Relaxed structures: Fm-3m Li2S(111) on Cmcm Ta3N5(001)

6 cells of Li2S(111) on 4 of Ta3N5(001), with [10-1] along [100]; the film is strained by −1.5% and −3.2% in the plane and +1.1% along its normal. The learned potential PET-MAD placed the film on the substrate, for up to three pairs of terminations. DFT then relaxed up to 6 Å on each side of the interface, with the rest of the substrate held and the rest of the film rigid, and the same atoms of each slab alone.

The interface (72 Li, 100 N, 36 S and 60 Ta atoms), relaxed in r2SCAN+rVV10:
268
Lattice="3.874 0 0 0 20.4808 0 0 0 57.6" pbc="T T F"
N 1.934 2.02 6.762
N 3.871 7.14 6.762
N 1.934 12.26 6.762
N 3.871 17.38 6.762
Ta 3.871 1.461 7.027
Ta 1.934 6.581 7.027
Ta 3.871 11.702 7.027
Ta 1.934 16.822 7.027
N 1.935 4.817 7.484
N 3.872 9.937 7.484
N 1.935 15.057 7.484
N 3.872 20.177 7.484
Ta 1.936 3.241 8.587
Ta 3.873 8.361 8.587
Ta 1.936 13.481 8.587
Ta 3.873 18.601 8.587
N 3.873 2.507 8.697
N 1.936 7.627 8.697
N 3.873 12.748 8.697
N 1.936 17.868 8.697
N 1.939 4.658 10.095
N 0.002 9.778 10.095
N 1.939 14.898 10.095
N 0.002 20.018 10.095
N 1.937 1.987 10.499
N 3.873 7.107 10.499
N 1.937 12.227 10.499
N 3.873 17.347 10.499
Ta 0.002 1.381 10.696
Ta 1.94 6.501 10.696
Ta 0.002 11.621 10.696
Ta 1.94 16.741 10.696
Ta 1.937 3.752 11.909
Ta 0 8.872 11.909
Ta 1.937 13.992 11.909
Ta 0 19.112 11.909
N 0 3.158 12.049
N 1.937 8.278 12.049
N 0 13.398 12.049
N 1.937 18.518 12.049
N 0 0.482 12.516
N 1.937 5.602 12.516
N 0 10.722 12.516
N 1.937 15.842 12.516
Ta 0 2.016 13.86
N 1.937 2.694 13.86
Ta 1.937 7.136 13.86
N 0 7.814 13.86
Ta 0 12.257 13.86
N 1.937 12.934 13.86
Ta 1.937 17.377 13.86
N 0 18.054 13.86
N 0 0.482 15.204
N 1.937 5.602 15.204
N 0 10.722 15.204
N 1.937 15.842 15.204
N 0 3.158 15.672
N 1.937 8.278 15.672
N 0 13.398 15.672
N 1.937 18.518 15.672
Ta 1.937 3.752 15.812
Ta 0 8.872 15.812
Ta 1.937 13.992 15.812
Ta 0 19.112 15.812
Ta 0 1.369 17.045
Ta 1.937 6.489 17.045
Ta 0 11.609 17.045
Ta 1.937 16.729 17.045
N 1.937 1.963 17.185
N 0 7.083 17.185
N 1.937 12.203 17.185
N 0 17.323 17.185
N 1.937 4.639 17.652
N 0 9.759 17.652
N 1.937 14.879 17.652
N 0 19.999 17.652
N 0 2.426 18.996
Ta 1.937 3.104 18.996
N 1.937 7.547 18.996
Ta 0 8.224 18.996
N 0 12.667 18.996
Ta 1.937 13.344 18.996
N 1.937 17.787 18.996
Ta 0 18.464 18.996
N 1.937 4.639 20.34
N 0 9.759 20.34
N 1.937 14.879 20.34
N 0 19.999 20.34
N 1.937 1.963 20.808
N 0 7.083 20.808
N 1.937 12.203 20.808
N 0 17.323 20.808
Ta 0 1.369 20.948
Ta 1.937 6.489 20.948
Ta 0 11.609 20.948
Ta 1.937 16.729 20.948
Ta 1.937 3.752 22.181
Ta 0 8.872 22.181
Ta 1.937 13.992 22.181
Ta 0 19.112 22.181
N 0 3.158 22.321
N 1.937 8.278 22.321
N 0 13.398 22.321
N 1.937 18.518 22.321
N 0 0.482 22.788
N 1.937 5.602 22.788
N 0 10.722 22.788
N 1.937 15.842 22.788
Ta 0 2.016 24.132
N 1.937 2.694 24.132
Ta 1.937 7.136 24.132
N 0 7.814 24.132
Ta 0 12.257 24.132
N 1.937 12.934 24.132
Ta 1.937 17.377 24.132
N 0 18.054 24.132
N 0 0.482 25.476
N 1.937 5.602 25.476
N 0 10.722 25.476
N 1.937 15.842 25.476
N 0 3.158 25.944
N 1.937 8.278 25.944
N 0 13.398 25.944
N 1.937 18.518 25.944
Ta 1.937 3.752 26.084
Ta 0 8.872 26.084
Ta 1.937 13.992 26.084
Ta 0 19.112 26.084
Ta 0.029 1.368 27.289
Ta 1.96 6.514 27.3
Ta 3.844 11.608 27.289
Ta 1.914 16.754 27.3
N 1.976 1.962 27.446
N 1.898 12.203 27.447
N 0.027 7.104 27.506
N 3.847 17.344 27.506
N 1.964 4.655 27.895
N 0.035 9.765 27.919
N 1.909 14.895 27.895
N 3.838 20.005 27.919
N 0.095 2.455 29.237
N 3.777 12.697 29.237
Ta 2.032 3.15 29.274
N 1.998 7.582 29.328
Ta 1.84 13.391 29.274
N 1.875 17.821 29.328
Ta 0.041 8.335 29.398
Ta 3.832 18.576 29.396
N 2.068 4.67 30.55
N 3.713 9.87 30.63
N 1.804 14.912 30.55
N 0.158 20.111 30.627
Ta 0.121 1.448 31.013
N 2.072 1.97 31
Ta 2.062 6.42 31.028
Ta 3.751 11.688 31.013
N 1.8 12.211 31
Ta 1.811 16.662 31.029
N 0.108 7.075 31.169
N 3.765 17.319 31.173
Li 2.213 3.572 32.308
Li 2.921 9.207 32.314
Li 1.656 13.813 32.308
Li 0.925 19.429 32.309
Li 0.399 7.022 33.133
Li 3.467 17.258 33.138
S 0.37 2.352 33.456
S 3.497 12.591 33.455
S 2.343 5.831 33.625
S 1.524 16.068 33.627
S 0.888 9.146 33.829
S 2.967 19.383 33.827
Li 2.438 1.122 34.266
Li 1.427 11.363 34.271
Li 0.48 4.534 34.38
Li 3.386 14.772 34.382
Li 2.735 8.131 34.72
Li 1.123 18.373 34.722
Li 0.81 2.322 36.071
Li 3.052 12.563 36.072
Li 2.745 5.786 36.154
Li 0.906 9.226 36.204
Li 1.118 16.026 36.154
Li 2.954 19.466 36.203
S 0.857 4.614 36.905
S 3.006 14.854 36.906
S 2.805 1.232 36.964
S 1.058 11.472 36.964
S 2.872 8.027 37.056
S 0.988 18.267 37.056
Li 0.962 0.06 37.832
Li 2.899 3.473 37.832
Li 0.962 6.887 37.832
Li 2.899 10.3 37.832
Li 0.962 13.714 37.832
Li 2.899 17.127 37.832
Li 2.901 1.212 39.457
Li 0.964 4.625 39.457
Li 2.901 8.039 39.457
Li 0.964 11.452 39.457
Li 2.901 14.865 39.457
Li 0.964 18.279 39.457
S 0.963 0.067 40.297
S 2.9 3.48 40.297
S 0.963 6.894 40.297
S 2.9 10.307 40.297
S 0.963 13.721 40.297
S 2.9 17.134 40.297
Li 0.962 2.336 41.134
Li 2.899 5.749 41.134
Li 0.962 9.163 41.134
Li 2.899 12.576 41.134
Li 0.962 15.989 41.134
Li 2.899 19.403 41.134
Li 0.964 0.074 42.76
Li 2.901 3.487 42.76
Li 0.964 6.901 42.76
Li 2.901 10.314 42.76
Li 0.964 13.728 42.76
Li 2.901 17.141 42.76
S 0.963 2.342 43.599
S 2.9 5.756 43.599
S 0.963 9.169 43.599
S 2.9 12.583 43.599
S 0.963 15.996 43.599
S 2.9 19.41 43.599
Li 2.899 1.198 44.437
Li 0.962 4.611 44.437
Li 2.899 8.025 44.437
Li 0.962 11.438 44.437
Li 2.899 14.852 44.437
Li 0.962 18.265 44.437
Li 0.964 2.349 46.062
Li 2.901 5.763 46.062
Li 0.964 9.176 46.062
Li 2.901 12.59 46.062
Li 0.964 16.003 46.062
Li 2.901 19.417 46.062
S 2.898 1.204 46.884
S 0.962 4.618 46.884
S 2.898 8.031 46.884
S 0.962 11.444 46.884
S 2.898 14.858 46.884
S 0.962 18.271 46.884
Li 0.96 0.06 47.73
Li 2.897 3.474 47.73
Li 0.96 6.887 47.73
Li 2.897 10.301 47.73
Li 0.96 13.714 47.73
Li 2.897 17.128 47.73
Li 2.905 1.204 49.333
Li 0.968 4.617 49.333
Li 2.905 8.031 49.333
Li 0.968 11.444 49.333
Li 2.905 14.858 49.333
Li 0.968 18.271 49.333
S 0.963 0.066 50.208
S 2.9 3.48 50.208
S 0.963 6.893 50.208
S 2.9 10.306 50.208
S 0.963 13.72 50.208
S 2.9 17.134 50.208
Li 0.962 2.337 50.914
Li 2.899 5.75 50.914
Li 0.962 9.164 50.914
Li 2.899 12.577 50.914
Li 0.962 15.991 50.914
Li 2.899 19.404 50.914

The strained slab of Fm-3m Li2S(111) alone (72 Li and 36 S atoms), relaxed in r2SCAN+rVV10:
108
Lattice="3.874 0 0 0 20.4808 0 0 0 32" pbc="T T F"
Li 0.958 0.081 7.042
Li 2.895 3.495 7.04
Li 0.957 6.908 7.044
Li 2.9 10.323 7.042
Li 0.961 13.735 7.041
Li 2.896 17.149 7.038
S 0.96 2.352 7.742
S 2.895 5.765 7.743
S 0.963 9.179 7.742
S 2.899 12.592 7.744
S 0.962 16.006 7.741
S 2.898 19.419 7.742
Li 2.898 1.211 8.61
Li 0.959 4.625 8.611
Li 2.902 8.038 8.606
Li 0.963 11.452 8.611
Li 2.899 14.865 8.609
Li 0.962 18.279 8.609
Li 0.96 2.36 10.214
Li 2.896 5.773 10.214
Li 0.96 9.187 10.216
Li 2.899 12.601 10.214
Li 0.961 16.014 10.213
Li 2.898 19.426 10.214
S 2.897 1.214 11.059
S 0.96 4.627 11.06
S 2.898 8.041 11.059
S 0.961 11.455 11.06
S 2.898 14.868 11.059
S 0.961 18.281 11.059
Li 0.96 0.068 11.88
Li 2.897 3.481 11.88
Li 0.96 6.894 11.88
Li 2.897 10.308 11.88
Li 0.96 13.721 11.88
Li 2.897 17.135 11.88
Li 2.899 1.219 13.505
Li 0.962 4.633 13.505
Li 2.899 8.046 13.505
Li 0.962 11.46 13.505
Li 2.899 14.873 13.505
Li 0.962 18.287 13.505
S 0.961 0.074 14.345
S 2.898 3.488 14.345
S 0.961 6.901 14.345
S 2.898 10.315 14.345
S 0.961 13.728 14.345
S 2.898 17.142 14.345
Li 0.96 2.343 15.182
Li 2.897 5.757 15.182
Li 0.96 9.17 15.182
Li 2.897 12.584 15.182
Li 0.96 15.997 15.182
Li 2.897 19.411 15.182
Li 0.962 0.081 16.808
Li 2.899 3.495 16.808
Li 0.962 6.908 16.808
Li 2.899 10.322 16.808
Li 0.962 13.735 16.808
Li 2.899 17.149 16.808
S 0.961 2.35 17.647
S 2.898 5.764 17.647
S 0.961 9.177 17.647
S 2.898 12.591 17.647
S 0.961 16.004 17.647
S 2.898 19.417 17.647
Li 2.897 1.205 18.485
Li 0.96 4.619 18.485
Li 2.897 8.032 18.485
Li 0.96 11.446 18.485
Li 2.897 14.859 18.485
Li 0.96 18.273 18.485
Li 0.962 2.357 20.11
Li 2.899 5.771 20.11
Li 0.962 9.184 20.11
Li 2.899 12.597 20.11
Li 0.962 16.011 20.11
Li 2.899 19.424 20.11
S 2.896 1.212 20.932
S 0.959 4.625 20.932
S 2.896 8.039 20.932
S 0.959 11.452 20.932
S 2.896 14.866 20.932
S 0.959 18.279 20.932
Li 0.958 0.068 21.778
Li 2.895 3.481 21.778
Li 0.958 6.895 21.778
Li 2.895 10.308 21.778
Li 0.958 13.722 21.778
Li 2.895 17.135 21.778
Li 2.903 1.212 23.381
Li 0.966 4.625 23.381
Li 2.903 8.038 23.381
Li 0.966 11.452 23.381
Li 2.903 14.865 23.381
Li 0.966 18.279 23.381
S 0.961 0.074 24.256
S 2.898 3.487 24.256
S 0.961 6.901 24.256
S 2.898 10.314 24.256
S 0.961 13.728 24.256
S 2.898 17.141 24.256
Li 0.96 2.344 24.962
Li 2.896 5.758 24.962
Li 0.96 9.171 24.962
Li 2.896 12.585 24.962
Li 0.96 15.998 24.962
Li 2.896 19.412 24.962
